Relaxed structures from a DFT study of the aqueous cleavage of the Si-O bond of Si(OH)2F-OSi(OH)3 (a cluster model of SiO2) by water; 3 further explicit waters

They can include metastable forms and fragments. Learned potentials proposed many of the starting structures.

The reactants' complex (1 F, 13 H, 10 O and 2 Si atoms, singlet), relaxed in B3LYP-D4 in a continuum of water:
26
pbc="F F F"
O 0.881 -1.774 -2.018
Si 0.174 -1.903 -0.554
O -0.166 -3.461 -0.233
O 1.159 -1.442 0.667
O -1.186 -0.998 -0.522
Si -2.079 0.295 -0.903
O -2.407 1.2 0.397
O -1.46 1.11 -2.158
F -3.518 -0.224 -1.396
O 1.86 1.144 0.301
O 1.211 0.935 -2.333
O -0.026 -0.679 3.095
O -0.27 1.734 1.902
H 1.086 -0.856 -2.317
H -0.81 -3.932 -0.781
H 1.555 -0.534 0.576
H -1.647 1.473 0.982
H -0.475 1.119 -2.291
H 1.15 1.518 0.881
H 2.699 1.496 0.636
H 1.564 1.171 -1.44
H 1.731 1.429 -2.984
H -0.881 -1.12 3.218
H 0.365 -1.098 2.297
H -0.215 0.912 2.46
H -0.296 2.484 2.517

The products' complex (1 F, 13 H, 10 O and 2 Si atoms, singlet), relaxed in B3LYP-D4 in a continuum of water:
26
pbc="F F F"
O 0.717 0.282 -2.716
Si -0.104 -0.9 -1.926
O -1.613 -0.475 -1.475
O -0.234 -2.166 -2.951
O 0.842 -1.182 -0.621
Si -1.166 1.202 1.931
O -1.849 -0.228 2.269
O -1.328 1.549 0.347
F -2.044 2.248 2.784
O -0.428 -2.394 1.441
O 2.24 0.829 0.634
O 0.738 2.572 -0.967
O 0.358 1.38 2.447
H 0.474 0.483 -3.633
H -1.667 0.246 -0.803
H -0.889 -2.857 -2.773
H -1.374 -1.051 1.991
H -0.588 2.039 -0.126
H -0.978 -3.136 1.14
H 0.143 -2.765 2.135
H 1.88 0.045 0.156
H 3.15 0.61 0.886
H 0.732 1.967 -1.737
H 1.446 2.192 -0.404
H 0.428 -1.663 0.141
H 1.112 1.172 1.83

An intermediate (1 F, 13 H, 10 O and 2 Si atoms, singlet), relaxed in B3LYP-D4 in a continuum of water:
26
pbc="F F F"
O -2.373 -1.4 -1.247
Si -1.306 -1.05 -0.07
O -0.308 -2.33 0.114
O -2.097 -0.715 1.341
O -0.511 0.307 -0.419
Si 0.849 1.202 -0.65
O 2.27 0.427 -1.009
O 0.749 2.808 -0.252
F 0.479 1.487 -2.307
O 1.361 0.94 1.166
O 1.915 -1.657 1.621
O -0.677 1.196 2.813
O -1.564 -0.052 -3.458
H -2.158 -0.983 -2.124
H 0.482 -2.202 0.689
H -2.549 -1.428 1.816
H 2.434 0.319 -1.957
H 0.462 3.378 -0.979
H 1.664 0.012 1.363
H 0.618 1.123 1.823
H 2.758 -1.984 1.266
H 1.913 -1.912 2.558
H -1.123 2.056 2.777
H -1.298 0.563 2.386
H -0.829 0.491 -3.106
H -1.163 -0.595 -4.154

An intermediate (1 F, 13 H, 10 O and 2 Si atoms, singlet), relaxed in B3LYP-D4 in a continuum of water:
26
pbc="F F F"
O -2.633 -0.563 -0.06
Si -1.823 0.738 -0.623
O -1.273 0.472 -2.177
O -2.971 1.91 -0.638
O -0.508 1.092 0.18
Si 0.803 1.291 1.253
O 0.274 2.819 1.694
O 0.348 -0.076 2.141
F 2.194 1.471 2.306
O 1.889 1.1 -0.05
O -0.679 -2.202 0.892
O 1.025 -2.636 -1.167
O 1.24 -0.272 -2.074
H -2.052 -1.284 0.288
H -1.891 0.152 -2.851
H -2.742 2.767 -1.025
H 0.854 3.248 2.339
H 0.949 -0.274 2.875
H -0.87 -2.925 1.508
H 2.825 1.114 0.198
H 0.423 -2.549 -0.38
H -0.272 -1.471 1.434
H 1.549 0.306 -1.268
H 1.863 -2.981 -0.819
H 1.193 -1.25 -1.726
H 0.287 0.002 -2.252

An intermediate (1 F, 13 H, 10 O and 2 Si atoms, singlet), relaxed in B3LYP-D4 in a continuum of water:
26
pbc="F F F"
O 0.219 1.24 -1.983
Si 0.917 -0.173 -1.583
O 2.472 -0.024 -1.132
O 0.91 -1.2 -2.841
O 0.104 -0.816 -0.257
Si -1.737 -1.206 -0.054
O -1.771 -1.2 -1.717
O -1.25 -2.56 0.773
F -3.395 -1.54 0.1
O -0.195 2.368 0.461
O 2.35 1.564 1.128
O -1.848 0.232 0.797
O 1.474 -0.905 1.874
H 0.026 1.838 -1.22
H 2.639 0.586 -0.375
H 0.027 -1.527 -3.083
H -2.646 -1.316 -2.114
H -1.98 -3.086 1.13
H -0.846 1.66 0.697
H -0.636 3.214 0.633
H 1.492 2.035 1.003
H 2.977 2.213 1.482
H -2.735 0.426 1.135
H 0.646 -0.897 0.628
H 1.879 -0.004 1.854
H 0.906 -0.922 2.661
